Relaxed structures from a DFT study of these cases:
- Mo(CO)6 adsorbed on a full inhibitor layer of 1-hexyne (bound by BuCCH → C6H9* + ½ H2; 5.9 per nm²) on bare Mo(110)
- the reaction Mo(CO)6 → Mo(CO)5* + CO* at a full inhibitor layer of 1-hexyne (bound by BuCCH → C6H9* + ½ H2; 5.9 per nm²) on bare Mo(110)
- Mo(CO)6 adsorbed on a full inhibitor layer of 1-hexyne (bound by BuCCH → C6H9* + ½ H2; 5.9 per nm²), less one molecule per cell, on bare Mo(110)

They can include metastable forms and reference structures, such as a clean host or a free molecule. Learned potentials proposed many of the starting structures, and made any amorphous part.

A slab (C60H81Mo89O6), relaxed in r2SCAN+rVV10 with the first 44 atoms held:
236
Lattice="12.9631 0 0 -6.1003 11.8623 0 0 0 32.5" pbc="T T F"
Mo 6.482 0 6
Mo 9.15 0.539 6
Mo 11.819 1.078 6
Mo 1.525 1.618 6
Mo 4.194 2.157 6
Mo 6.863 2.696 6
Mo 9.532 3.235 6
Mo -0.762 3.774 6
Mo 1.906 4.314 6
Mo 4.575 4.853 6
Mo 7.244 5.392 6
Mo -3.05 5.931 6
Mo -0.381 6.47 6
Mo 2.288 7.01 6
Mo 4.957 7.549 6
Mo 7.625 8.088 6
Mo -2.669 8.627 6
Mo 0 9.166 6
Mo 2.669 9.706 6
Mo 5.338 10.245 6
Mo -4.957 10.784 6
Mo -2.288 11.323 6
Mo 0 0 8.223
Mo 2.669 0.539 8.223
Mo 5.338 1.078 8.223
Mo 8.007 1.618 8.223
Mo 10.676 2.157 8.223
Mo 0.381 2.696 8.223
Mo 3.05 3.235 8.223
Mo 5.719 3.774 8.223
Mo 8.388 4.314 8.223
Mo -1.906 4.853 8.223
Mo 0.763 5.392 8.223
Mo 3.431 5.931 8.223
Mo 6.1 6.47 8.223
Mo 8.769 7.01 8.223
Mo -1.525 7.549 8.223
Mo 1.144 8.088 8.223
Mo 3.813 8.627 8.223
Mo 6.482 9.166 8.223
Mo -3.813 9.706 8.223
Mo -1.144 10.245 8.223
Mo 1.525 10.784 8.223
Mo 4.194 11.323 8.223
Mo 6.459 0.011 10.424
Mo 11.825 1.084 10.395
Mo 9.526 3.256 10.427
Mo 7.244 5.385 10.374
Mo 9.898 5.931 10.422
Mo -0.392 6.45 10.428
Mo 4.975 7.535 10.419
Mo -2.663 8.6 10.419
Mo 2.672 9.71 10.388
Mo -4.947 10.763 10.413
Mo 9.156 0.551 10.532
Mo 1.515 1.604 10.474
Mo 4.19 2.184 10.452
Mo 6.857 2.664 10.486
Mo -0.782 3.766 10.505
Mo 1.902 4.32 10.46
Mo 4.561 4.861 10.462
Mo 2.31 7.036 10.473
Mo 7.623 8.106 10.472
Mo 0.026 9.175 10.455
Mo 5.325 10.23 10.53
Mo -2.293 11.333 10.518
Mo -0.009 0.018 12.612
Mo 2.64 0.546 12.62
Mo 5.778 3.885 12.612
Mo 8.378 4.275 12.629
Mo 0.893 5.47 12.6
Mo 6.144 6.452 12.628
Mo 8.73 6.86 12.594
Mo -1.466 7.573 12.571
Mo 1.143 8.053 12.617
Mo 1.525 10.802 12.617
Mo 7.92 1.64 12.734
Mo 3.052 3.244 12.666
Mo 3.499 5.85 12.703
Mo 3.806 8.571 12.71
Mo -3.749 9.612 12.741
Mo -1.169 10.215 12.661
Mo 4.222 11.347 12.723
Mo 10.641 2.151 12.76
Mo 0.415 2.809 12.773
Mo -1.9 4.962 12.769
Mo 6.495 9.078 12.783
Mo 5.266 1.178 12.866
C -0.6 1.565 13.941
C -3.05 8.145 13.922
C -0.435 4.538 14.037
C 5.093 7.795 14.043
C 3.121 10.217 13.959
C 7.513 10.289 13.965
C -0.155 11.295 13.951
C 4.637 2.684 14.067
C 9.354 2.909 14.078
C -4.489 11.264 14.148
C 2.177 9.227 14.164
C 6.937 0.348 14.299
C 11.427 0.609 14.286
C -2.715 6.837 14.263
C 4.343 3.999 14.364
C 0.727 4.122 14.525
C 6.319 7.489 14.518
C 8.204 3.374 14.564
H 2.868 0.802 15.215
H 1.004 7.792 15.272
C 2.092 0.043 15.425
C 1.523 8.752 15.441
C 11.107 0.181 15.704
C 7.463 0.369 15.723
C 4.286 4.77 15.671
H -2.114 5.355 15.702
H 3.372 5.378 15.685
H 5.103 5.5 15.676
C -2.713 6.27 15.662
H 8.036 7.901 15.67
H 0.725 9.466 15.683
C 7.019 7.529 15.832
H 1.997 11.342 15.815
H 3.937 11.854 15.771
H 1.247 0.591 15.853
H 8.134 1.211 15.873
H 2.179 3.439 15.918
C 7.575 3.587 15.886
C 1.145 3.771 15.9
H 7.075 4.561 15.88
H 9.225 5.968 15.898
H -2.604 10.376 15.924
H 5.479 11.065 15.852
H 6.769 2.857 15.991
H 0.546 2.885 16.145
H 7.141 6.497 16.19
C -3.451 10.882 16.403
H -1.189 7.52 16.549
H 3.149 7.766 16.463
H 11.173 2.138 16.623
H -2.805 8.19 16.623
C 2.473 8.614 16.627
H 6.263 9.387 16.607
H -4.22 10.116 16.566
C -2.241 7.257 16.725
H 3.112 9.505 16.675
H -0.3 11.27 16.686
C 6.417 0.304 16.829
C 11.518 1.118 16.833
H 5.729 1.154 16.753
H -0.077 5.322 16.758
H -0.355 1.167 16.907
H 9.388 4.145 16.929
H 1.642 5.619 16.913
C 6.348 8.344 16.932
H 3.578 3.206 17.017
H 5.302 3.397 16.993
C 4.37 3.959 16.97
C 0.881 4.833 16.967
C 8.522 3.498 17.086
H 5.326 7.983 17.093
H 8.924 2.485 17.165
H 3.856 0.371 17.55
C -3.019 11.485 17.732
H 1.131 7.521 17.909
C 1.707 8.451 17.934
H 1.567 1.153 18.037
H 0.968 9.258 18.012
H 9.852 0.689 18.116
H 3.385 5.473 18.128
C -2.422 6.695 18.129
H 8.156 8.638 18.06
C 7.083 0.275 18.202
C 10.944 0.616 18.154
C 4.287 4.858 18.2
H 5.131 5.56 18.196
H -1.834 5.775 18.23
C 7.141 8.261 18.231
H 1.719 11.325 18.218
H 5.058 11.406 18.241
H 7.657 1.195 18.336
C 0.851 4.188 18.348
H 7.48 4.923 18.314
H 9.494 6.396 18.257
H -2.546 10.7 18.33
H -0.022 3.529 18.392
H 1.718 3.528 18.446
C 7.816 3.88 18.38
C 1.95 0.256 18.527
H 6.905 3.281 18.478
H 7.257 7.207 18.512
H -4.987 11.423 18.641
H 3.339 7.66 19.129
H -1.011 8.024 19.109
H 6.372 10.075 19.143
C -2.043 7.682 19.224
C 2.609 8.475 19.16
H -2.687 8.565 19.188
H 3.167 9.415 19.211
H 11.254 2.412 19.328
H -0.503 11.02 19.327
C 6.126 0.113 19.375
H 5.373 0.905 19.386
C 11.465 1.342 19.385
C 6.496 9.017 19.38
H 2.28 0.548 19.527
H -0.417 1.225 19.487
H 3.526 3.28 19.485
C 4.27 4.081 19.512
C 0.824 5.154 19.521
H -0.031 5.831 19.468
C 8.674 3.689 19.621
H 9.603 4.261 19.55
H 1.725 5.77 19.552
H 5.502 8.618 19.593
H 8.944 2.639 19.749
H 5.238 3.624 19.722
H 2.033 8.375 20.083
H -2.141 7.24 20.218
H 6.664 0.149 20.325
H 10.999 0.962 20.297
H 7.093 8.951 20.293
H 4.021 4.728 20.356
H 8.15 4.013 20.521
H 0.763 4.618 20.471
O 6.422 6.128 20.797
C 5.865 6.655 21.643
O 4.32 10.262 21.648
C 4.543 9.281 22.187
O 2.079 6.386 22.379
C 3.103 6.797 22.671
Mo 4.929 7.554 23.238
C 6.741 8.332 23.811
O 7.747 8.768 24.126
C 5.291 5.866 24.348
C 4.061 8.398 24.897
O 5.489 4.936 24.979
O 3.593 8.854 25.833

A slab (C60H81Mo89O6), relaxed in r2SCAN+rVV10 with the first 44 atoms held:
236
Lattice="12.9631 0 0 -6.1003 11.8623 0 0 0 32.5" pbc="T T F"
Mo 6.482 0 6
Mo 9.15 0.539 6
Mo 11.819 1.078 6
Mo 1.525 1.618 6
Mo 4.194 2.157 6
Mo 6.863 2.696 6
Mo 9.532 3.235 6
Mo -0.762 3.774 6
Mo 1.906 4.314 6
Mo 4.575 4.853 6
Mo 7.244 5.392 6
Mo -3.05 5.931 6
Mo -0.381 6.47 6
Mo 2.288 7.01 6
Mo 4.957 7.549 6
Mo 7.625 8.088 6
Mo -2.669 8.627 6
Mo 0 9.166 6
Mo 2.669 9.706 6
Mo 5.338 10.245 6
Mo -4.957 10.784 6
Mo -2.288 11.323 6
Mo 0 0 8.223
Mo 2.669 0.539 8.223
Mo 5.338 1.078 8.223
Mo 8.007 1.618 8.223
Mo 10.676 2.157 8.223
Mo 0.381 2.696 8.223
Mo 3.05 3.235 8.223
Mo 5.719 3.774 8.223
Mo 8.388 4.314 8.223
Mo -1.906 4.853 8.223
Mo 0.763 5.392 8.223
Mo 3.431 5.931 8.223
Mo 6.1 6.47 8.223
Mo 8.769 7.01 8.223
Mo -1.525 7.549 8.223
Mo 1.144 8.088 8.223
Mo 3.813 8.627 8.223
Mo 6.482 9.166 8.223
Mo -3.813 9.706 8.223
Mo -1.144 10.245 8.223
Mo 1.525 10.784 8.223
Mo 4.194 11.323 8.223
Mo 6.46 0.011 10.42
Mo 11.828 1.084 10.394
Mo 4.192 2.185 10.446
Mo 9.526 3.256 10.429
Mo 7.244 5.387 10.373
Mo 9.895 5.928 10.425
Mo -0.394 6.447 10.433
Mo 4.975 7.537 10.42
Mo -2.664 8.598 10.419
Mo 2.672 9.709 10.387
Mo -4.945 10.761 10.41
Mo 9.158 0.55 10.532
Mo 1.515 1.607 10.477
Mo 6.862 2.664 10.485
Mo -0.783 3.762 10.516
Mo 1.899 4.319 10.464
Mo 4.56 4.864 10.457
Mo 2.309 7.035 10.473
Mo 7.623 8.108 10.475
Mo 0.025 9.173 10.455
Mo 5.327 10.23 10.53
Mo -2.294 11.332 10.514
Mo 0.006 0.017 12.606
Mo 2.646 0.548 12.61
Mo 5.783 3.883 12.593
Mo 8.372 4.273 12.644
Mo 0.875 5.468 12.597
Mo 6.143 6.456 12.629
Mo 8.722 6.866 12.596
Mo -1.483 7.572 12.576
Mo 1.134 8.05 12.617
Mo -1.173 10.21 12.649
Mo 1.529 10.806 12.612
Mo 7.927 1.639 12.738
Mo 3.056 3.247 12.671
Mo 3.498 5.85 12.694
Mo 3.803 8.573 12.708
Mo -3.756 9.624 12.749
Mo 4.225 11.342 12.725
Mo 10.652 2.144 12.752
Mo 0.434 2.827 12.818
Mo -1.91 4.954 12.771
Mo 6.497 9.088 12.79
Mo 5.273 1.176 12.854
C -0.599 1.557 13.928
C -3.063 8.159 13.93
C -0.16 11.292 13.933
C 5.088 7.8 14.037
C 3.122 10.219 13.969
C 7.513 10.304 13.984
C 4.65 2.682 14.052
C 9.379 2.911 14.074
C -0.46 4.554 14.066
C 2.17 9.236 14.15
C -4.48 11.265 14.174
C 6.93 0.343 14.292
C 11.437 0.59 14.271
C 4.365 4.001 14.345
C -2.743 6.85 14.272
C 6.316 7.507 14.519
C 8.243 3.374 14.593
C 0.682 4.142 14.586
H 0.897 7.803 15.143
H 3.113 0.492 15.281
C 2.085 0.122 15.421
C 1.447 8.737 15.377
H 1.46 1.016 15.525
C 4.485 4.784 15.635
H 5.448 5.302 15.614
H 0.662 9.466 15.615
C 11.181 0.166 15.702
C 7.423 0.346 15.727
H -2.113 5.391 15.717
H 3.752 5.604 15.65
C -2.764 6.266 15.662
H 7.915 8.127 15.754
H 5.561 11.049 15.829
H 1.966 11.324 15.821
H 4.014 11.849 15.837
H 8.08 1.191 15.908
C 7.67 3.568 15.945
H 9.186 5.897 15.853
C 6.977 7.57 15.854
C 1.244 4.084 15.956
H 7.246 4.575 16.001
H 2.131 4.713 15.99
H 6.812 2.898 16.051
H 7.276 6.556 16.148
H 1.593 3.065 16.155
H 3.022 7.68 16.409
H 11.214 2.108 16.613
H -1.358 7.597 16.619
C 2.321 8.5 16.602
H -0.412 11.264 16.582
H -0.203 1.287 16.654
H -3.016 8.159 16.653
H 5.824 9.182 16.704
H -3.42 10.317 16.661
C -4.082 11.188 16.719
C 6.344 0.255 16.801
H 5.696 1.14 16.769
C 11.682 1.129 16.764
C -2.395 7.262 16.755
H 2.938 9.392 16.777
H -5.104 10.806 16.845
H 5.167 3.211 16.939
C 4.406 3.993 16.942
H -0.038 5.558 16.852
H 3.452 3.472 17.032
H 9.522 4 16.975
C 6.126 8.164 16.972
H 9.005 2.341 17.135
C 8.638 3.372 17.115
H -0.596 3.91 17.084
C 0.3 4.539 17.069
H 5.2 7.587 17.066
H 0.91 7.27 17.655
H 3.441 0.534 17.78
C 1.457 8.204 17.821
C 2.4 0.214 17.898
H 1.799 1.131 17.852
H 0.691 8.986 17.906
C 4.615 4.911 18.139
H 5.603 5.38 18.064
H 3.897 5.738 18.078
C -2.581 6.653 18.137
C 6.959 0.095 18.187
C 11.376 0.603 18.159
H -1.957 5.758 18.219
H 9.347 6.305 18.231
H 7.752 8.814 18.219
H 1.525 11.086 18.18
H 10.291 0.489 18.269
H 1.946 5.064 18.326
C 6.874 8.161 18.299
H 5.693 11.455 18.252
H 7.602 0.954 18.404
C 7.965 3.702 18.44
C 1.02 4.486 18.412
H 7.652 4.752 18.43
H 7.043 3.117 18.524
H 7.268 7.154 18.484
H 1.332 3.451 18.598
H 2.964 7.305 19.103
C 2.237 8.119 19.122
H -0.799 10.916 19.127
H 0.047 1.544 19.227
H 11.534 2.504 19.17
H -1.263 8.037 19.166
H 5.254 0.804 19.329
C 11.92 1.488 19.268
C -2.267 7.616 19.269
H -2.973 8.449 19.273
H 2.789 9.044 19.306
H 5.561 9.561 19.321
C -3.891 11.416 19.255
C -0.178 11.802 19.29
H -3.26 10.53 19.353
H -4.929 11.102 19.396
C 4.476 4.211 19.483
H -0.013 6.059 19.49
C 6.014 8.579 19.484
H 5.211 3.409 19.588
H 3.486 3.763 19.592
H 9.752 4.052 19.614
C 0.236 5.003 19.608
H 5.202 7.866 19.64
H 9.148 2.397 19.705
C 8.844 3.445 19.654
H -0.699 4.458 19.749
H 1.571 7.943 19.97
H 2.467 0.233 20.071
H -2.323 7.13 20.246
H 11.642 1.12 20.258
H 4.622 4.906 20.313
H 0.29 11.704 20.273
H 6.599 8.627 20.406
H 0.819 4.901 20.526
H 8.322 3.689 20.582
O 3.206 11.517 20.557
C 2.887 10.92 21.477
O -0.439 9.068 21.754
O 3.716 7.227 22.026
C 0.551 9.354 22.244
C 3.216 8.175 22.418
Mo 2.322 9.878 23.148
C 1.428 11.576 23.879
C 4.09 10.408 24.049
O 7.033 0.661 24.278
O 5.074 10.707 24.545
C 1.759 8.85 24.838
O 1.449 8.281 25.778

A slab (C54H72Mo89O6), relaxed in r2SCAN+rVV10 with the first 44 atoms held:
221
Lattice="12.9631 0 0 -6.1003 11.8623 0 0 0 32.5" pbc="T T F"
Mo 6.482 0 6
Mo 9.15 0.539 6
Mo 11.819 1.078 6
Mo 1.525 1.618 6
Mo 4.194 2.157 6
Mo 6.863 2.696 6
Mo 9.532 3.235 6
Mo -0.762 3.774 6
Mo 1.906 4.314 6
Mo 4.575 4.853 6
Mo 7.244 5.392 6
Mo -3.05 5.931 6
Mo -0.381 6.47 6
Mo 2.288 7.01 6
Mo 4.957 7.549 6
Mo 7.625 8.088 6
Mo -2.669 8.627 6
Mo 0 9.166 6
Mo 2.669 9.706 6
Mo 5.338 10.245 6
Mo -4.957 10.784 6
Mo -2.288 11.323 6
Mo 0 0 8.223
Mo 2.669 0.539 8.223
Mo 5.338 1.078 8.223
Mo 8.007 1.618 8.223
Mo 10.676 2.157 8.223
Mo 0.381 2.696 8.223
Mo 3.05 3.235 8.223
Mo 5.719 3.774 8.223
Mo 8.388 4.314 8.223
Mo -1.906 4.853 8.223
Mo 0.763 5.392 8.223
Mo 3.431 5.931 8.223
Mo 6.1 6.47 8.223
Mo 8.769 7.01 8.223
Mo -1.525 7.549 8.223
Mo 1.144 8.088 8.223
Mo 3.813 8.627 8.223
Mo 6.482 9.166 8.223
Mo -3.813 9.706 8.223
Mo -1.144 10.245 8.223
Mo 1.525 10.784 8.223
Mo 4.194 11.323 8.223
Mo 6.461 0.012 10.425
Mo 11.814 1.091 10.414
Mo 4.191 2.176 10.426
Mo 9.519 3.238 10.435
Mo 1.899 4.33 10.425
Mo 7.248 5.388 10.381
Mo -0.361 6.454 10.426
Mo 4.973 7.542 10.424
Mo -2.661 8.603 10.416
Mo 2.676 9.714 10.398
Mo -4.953 10.763 10.428
Mo 9.162 0.556 10.544
Mo 1.503 1.596 10.461
Mo 6.857 2.673 10.479
Mo -0.795 3.758 10.496
Mo 4.566 4.863 10.459
Mo -3.032 5.923 10.461
Mo 2.316 7.034 10.488
Mo 7.63 8.095 10.474
Mo 0.034 9.178 10.462
Mo -2.296 11.329 10.513
Mo 5.333 10.242 10.553
Mo 0.001 0.045 12.642
Mo 2.644 0.523 12.623
Mo 3.012 3.176 12.562
Mo 5.788 3.89 12.621
Mo 8.383 4.298 12.612
Mo 0.803 5.406 12.552
Mo 6.132 6.46 12.627
Mo 8.709 6.886 12.609
Mo -1.454 7.574 12.575
Mo 1.164 8.031 12.626
Mo 1.525 10.797 12.622
Mo 7.884 1.641 12.733
Mo 0.405 2.822 12.662
Mo -1.892 5.005 12.688
Mo 3.451 5.812 12.682
Mo 3.827 8.568 12.729
Mo -1.16 10.204 12.66
Mo 10.603 2.234 12.816
Mo 6.507 9.098 12.788
Mo -3.736 9.596 12.772
Mo 4.23 11.384 12.756
Mo 5.254 1.175 12.85
C -0.581 1.688 13.947
C 4.549 2.696 13.995
C -3.035 8.105 13.955
C 3.13 10.229 13.959
C 7.52 10.303 13.971
C -0.162 11.296 13.951
C 9.228 2.906 14.115
C 5.128 7.818 14.063
C 4.208 4.035 14.199
C -2.651 6.787 14.221
C 2.188 9.234 14.166
C -4.477 11.271 14.185
C 6.913 0.359 14.312
C 11.46 0.7 14.287
C 8.022 3.34 14.51
C 6.338 7.459 14.533
H 3.552 5.823 15.216
H 1.036 7.81 15.302
H 2.908 0.665 15.389
H 1.801 4.002 15.361
C 3.802 4.767 15.447
H -2.14 5.093 15.469
C 1.545 8.778 15.455
C -4.043 11.84 15.516
H 6.708 4.539 15.621
C -2.595 6.093 15.555
C 11.197 0.321 15.734
C 7.422 0.393 15.745
H 8.03 7.92 15.708
H 0.737 9.484 15.688
H 6.434 2.84 15.821
C 7.233 3.587 15.751
C 7.044 7.46 15.845
H 2.006 11.402 15.831
H 4.092 11.767 15.824
H 1.227 0.586 15.894
H 8.045 1.268 15.916
H 9.335 5.919 15.871
H 5.783 11.358 15.979
C 2.593 4.12 16.114
H 4.645 4.825 16.15
H 7.25 6.419 16.128
H -2.829 10.172 16.084
H 10.82 2.336 16.394
H 2.859 3.11 16.438
H -0.796 6.846 16.495
H 3.206 7.848 16.468
H -2.162 7.952 16.542
H -4.518 10.036 16.544
C -3.674 10.734 16.498
C -1.881 6.897 16.645
C 2.497 8.667 16.639
C 11.38 1.455 16.735
H 6.079 9.181 16.708
H 3.105 9.579 16.701
H -0.318 11.199 16.652
C 6.366 0.247 16.84
H 5.647 1.075 16.799
H -0.531 1.759 16.766
H 1.802 5.939 16.876
H 8.819 4.379 16.988
C 6.306 8.146 16.991
C 8.022 3.635 17.059
H 8.525 2.68 17.241
H 0.047 4.167 17.186
H 5.339 7.654 17.15
C 2.062 4.951 17.267
H 3.633 0.031 17.841
C 0.842 4.324 17.921
H 1.123 7.549 17.85
C 1.732 8.453 17.937
C -3.343 11.242 17.895
H 6.591 4.917 18.025
H 2.852 5.117 18.011
C -2.263 6.404 18.035
H 9.828 0.847 18.083
C 10.905 1.045 18.124
H 1.386 1.063 18.052
H -1.994 5.346 18.138
H 9.608 6.45 18.122
H 8.089 8.593 18.109
H 1.019 9.272 18.068
C 7.019 0.167 18.22
C 7.112 3.973 18.235
H 1.763 11.331 18.163
H 6.331 3.21 18.31
H 1.086 3.346 18.345
C 7.118 8.115 18.282
H 11.372 0.092 18.4
H 7.457 1.137 18.476
O 3.879 2.499 18.534
H 7.34 7.073 18.542
H -3.052 10.389 18.519
H -5.41 11.378 18.528
C 1.601 0.119 18.556
H 0.44 4.944 18.726
H 10.782 3.059 18.92
H 3.331 7.511 19.05
H -1.888 8.271 19.067
H -0.47 10.617 19.11
C 11.199 2.086 19.194
H -0.553 7.127 19.167
C -1.641 7.21 19.166
C 2.635 8.348 19.154
H 6.117 9.808 19.198
H -0.688 2.218 19.326
H 3.232 9.255 19.28
C -0.014 11.584 19.338
H 5.271 0.432 19.488
H 8.667 4.821 19.487
C 6.411 8.786 19.451
H 1.813 0.344 19.604
C 7.865 4.082 19.554
C 3.79 2.696 19.656
H 5.505 8.245 19.724
H 8.321 3.128 19.828
H -2.001 6.872 20.141
H 2.061 8.194 20.071
H 10.777 1.804 20.161
H 7.052 8.832 20.334
H 0.523 11.487 20.284
H 7.207 4.384 20.371
O 4.765 6.021 21.039
C 4.374 4.974 21.273
O 0.655 4.05 21.413
C 1.74 3.707 21.488
Mo 3.693 3.078 21.663
C 5.619 2.399 21.888
C 3.048 1.161 22.034
O 6.678 1.998 22.032
O 2.711 0.09 22.24
C 3.632 3.507 23.674
O 3.603 3.755 24.788

A slab (C54H72Mo89O6), relaxed in r2SCAN+rVV10 with the first 44 atoms held:
221
Lattice="12.9631 0 0 -6.1003 11.8623 0 0 0 32.5" pbc="T T F"
Mo 6.482 0 6
Mo 9.15 0.539 6
Mo 11.819 1.078 6
Mo 1.525 1.618 6
Mo 4.194 2.157 6
Mo 6.863 2.696 6
Mo 9.532 3.235 6
Mo -0.762 3.774 6
Mo 1.906 4.314 6
Mo 4.575 4.853 6
Mo 7.244 5.392 6
Mo -3.05 5.931 6
Mo -0.381 6.47 6
Mo 2.288 7.01 6
Mo 4.957 7.549 6
Mo 7.625 8.088 6
Mo -2.669 8.627 6
Mo 0 9.166 6
Mo 2.669 9.706 6
Mo 5.338 10.245 6
Mo -4.957 10.784 6
Mo -2.288 11.323 6
Mo 0 0 8.223
Mo 2.669 0.539 8.223
Mo 5.338 1.078 8.223
Mo 8.007 1.618 8.223
Mo 10.676 2.157 8.223
Mo 0.381 2.696 8.223
Mo 3.05 3.235 8.223
Mo 5.719 3.774 8.223
Mo 8.388 4.314 8.223
Mo -1.906 4.853 8.223
Mo 0.763 5.392 8.223
Mo 3.431 5.931 8.223
Mo 6.1 6.47 8.223
Mo 8.769 7.01 8.223
Mo -1.525 7.549 8.223
Mo 1.144 8.088 8.223
Mo 3.813 8.627 8.223
Mo 6.482 9.166 8.223
Mo -3.813 9.706 8.223
Mo -1.144 10.245 8.223
Mo 1.525 10.784 8.223
Mo 4.194 11.323 8.223
Mo 6.461 0.011 10.424
Mo 11.814 1.091 10.413
Mo 4.191 2.175 10.426
Mo 9.52 3.238 10.434
Mo 1.899 4.33 10.425
Mo 7.248 5.389 10.38
Mo -0.362 6.454 10.427
Mo 4.973 7.543 10.425
Mo -2.662 8.603 10.417
Mo 2.676 9.713 10.398
Mo -4.953 10.763 10.429
Mo 9.161 0.556 10.544
Mo 1.504 1.596 10.461
Mo 6.858 2.673 10.478
Mo -0.795 3.757 10.496
Mo 4.566 4.863 10.459
Mo -3.033 5.923 10.462
Mo 2.315 7.033 10.489
Mo 7.63 8.096 10.474
Mo 0.033 9.177 10.463
Mo -2.295 11.329 10.514
Mo 5.332 10.242 10.553
Mo 0 0.044 12.641
Mo 2.645 0.523 12.623
Mo 3.015 3.176 12.56
Mo 5.789 3.892 12.619
Mo 8.38 4.298 12.616
Mo 0.802 5.406 12.552
Mo 6.132 6.461 12.63
Mo 8.708 6.887 12.606
Mo -1.457 7.573 12.58
Mo 1.161 8.03 12.628
Mo 1.526 10.795 12.621
Mo 7.888 1.642 12.73
Mo 0.406 2.822 12.66
Mo -1.893 5.004 12.688
Mo 3.45 5.814 12.681
Mo 3.825 8.569 12.73
Mo -1.16 10.205 12.66
Mo 10.604 2.233 12.814
Mo 6.506 9.1 12.789
Mo -3.738 9.599 12.774
Mo 4.229 11.384 12.758
Mo 5.258 1.176 12.851
C -0.58 1.687 13.946
C -0.161 11.297 13.95
C 4.555 2.698 13.996
C -3.041 8.108 13.955
C 3.128 10.227 13.964
C 7.518 10.305 13.977
C 9.234 2.911 14.116
C 5.127 7.82 14.063
C 4.216 4.038 14.195
C -2.662 6.789 14.225
C 2.184 9.233 14.17
C -4.482 11.275 14.185
C 6.919 0.357 14.305
C 11.46 0.701 14.287
C 8.038 3.358 14.522
C 6.338 7.465 14.535
H 3.537 5.832 15.183
H 2.886 0.72 15.349
H 1.828 3.922 15.28
H 1.007 7.821 15.296
C 3.786 4.779 15.429
C 2.057 0.01 15.502
H -2.123 5.124 15.5
C 1.528 8.781 15.456
C -2.632 6.099 15.563
C 11.202 0.32 15.735
C 7.444 0.39 15.73
H 6.746 4.551 15.671
H 8.036 7.905 15.711
H 0.729 9.497 15.684
H 6.457 2.85 15.833
C 7.263 3.591 15.774
H 9.294 5.873 15.832
H 2.02 11.393 15.812
H 4.09 11.789 15.834
H 1.219 0.601 15.887
H 8.078 1.258 15.89
C 7.036 7.48 15.852
H 5.771 11.341 15.966
C 2.562 4.133 16.071
H 4.615 4.85 16.148
H -2.783 10.236 16.057
H 7.205 6.441 16.167
H 10.874 2.335 16.421
H 2.842 3.164 16.492
H 3.174 7.833 16.48
C -3.619 10.796 16.493
H 1.618 5.958 16.606
H -0.921 6.976 16.556
H -2.364 7.977 16.566
C 2.472 8.658 16.646
H -4.449 10.087 16.595
C 11.425 1.442 16.742
C -2.011 6.945 16.676
H 6.136 9.26 16.656
H 3.087 9.565 16.709
H -0.302 11.225 16.663
C 6.402 0.262 16.839
H 5.698 1.104 16.808
H -0.48 1.727 16.752
H -0.039 4.109 16.97
H 8.848 4.356 17.031
C 6.309 8.223 16.969
C 8.07 3.59 17.072
C 1.911 5.029 17.106
H 5.319 7.781 17.121
H 8.602 2.64 17.187
H 3.735 0.146 17.744
C 0.689 4.386 17.738
H 2.638 5.316 17.879
H 1.143 7.52 17.902
C 1.707 8.456 17.949
C -3.228 11.347 17.858
H 0.957 9.248 18.047
H 9.896 0.85 18.124
C 10.978 1.025 18.137
H 1.493 1.157 18.05
C -2.387 6.426 18.058
H 9.483 6.406 18.133
H 8.101 8.59 18.105
C 7.077 0.179 18.206
H 6.667 4.792 18.179
H -2.056 5.387 18.165
H 1.757 11.273 18.165
H 6.393 3.066 18.303
H 0.96 3.471 18.272
C 7.181 3.827 18.287
C 7.094 8.19 18.276
H 11.43 0.057 18.386
H 7.601 1.118 18.407
H 0.195 5.052 18.448
H -2.892 10.515 18.487
C 1.75 0.23 18.568
O 3.87 2.697 18.575
H 7.235 7.147 18.586
H -5.255 11.482 18.621
H 10.941 3.031 18.962
H 3.325 7.62 19.122
H -2.169 8.309 19.104
H 6.229 9.997 19.098
C 11.326 2.04 19.217
C -1.823 7.275 19.189
H -0.731 7.292 19.168
C 2.611 8.449 19.171
H 3.191 9.374 19.234
H -0.479 10.783 19.212
H -0.554 2.127 19.333
C 6.416 8.963 19.396
C 0.032 11.738 19.361
H 5.362 0.644 19.455
H 2.031 0.49 19.591
C 3.705 3.124 19.621
C 7.958 3.795 19.596
H 8.723 4.575 19.619
H 8.466 2.836 19.724
H 5.453 8.52 19.651
H 2.039 8.346 20.095
H 10.91 1.757 20.186
H -2.13 6.898 20.167
H 7.025 8.98 20.302
H 0.572 11.687 20.309
H 7.308 3.943 20.46
O 1.096 5.801 20.789
O 5.605 6.143 20.785
C 1.963 5.099 21.025
C 4.859 5.323 21.058
Mo 3.514 3.847 21.528
C 2.139 2.379 21.964
C 5.049 2.603 22.096
O 1.362 1.578 22.201
O 5.903 1.918 22.416
C 3.416 4.545 23.459
O 3.374 4.928 24.533
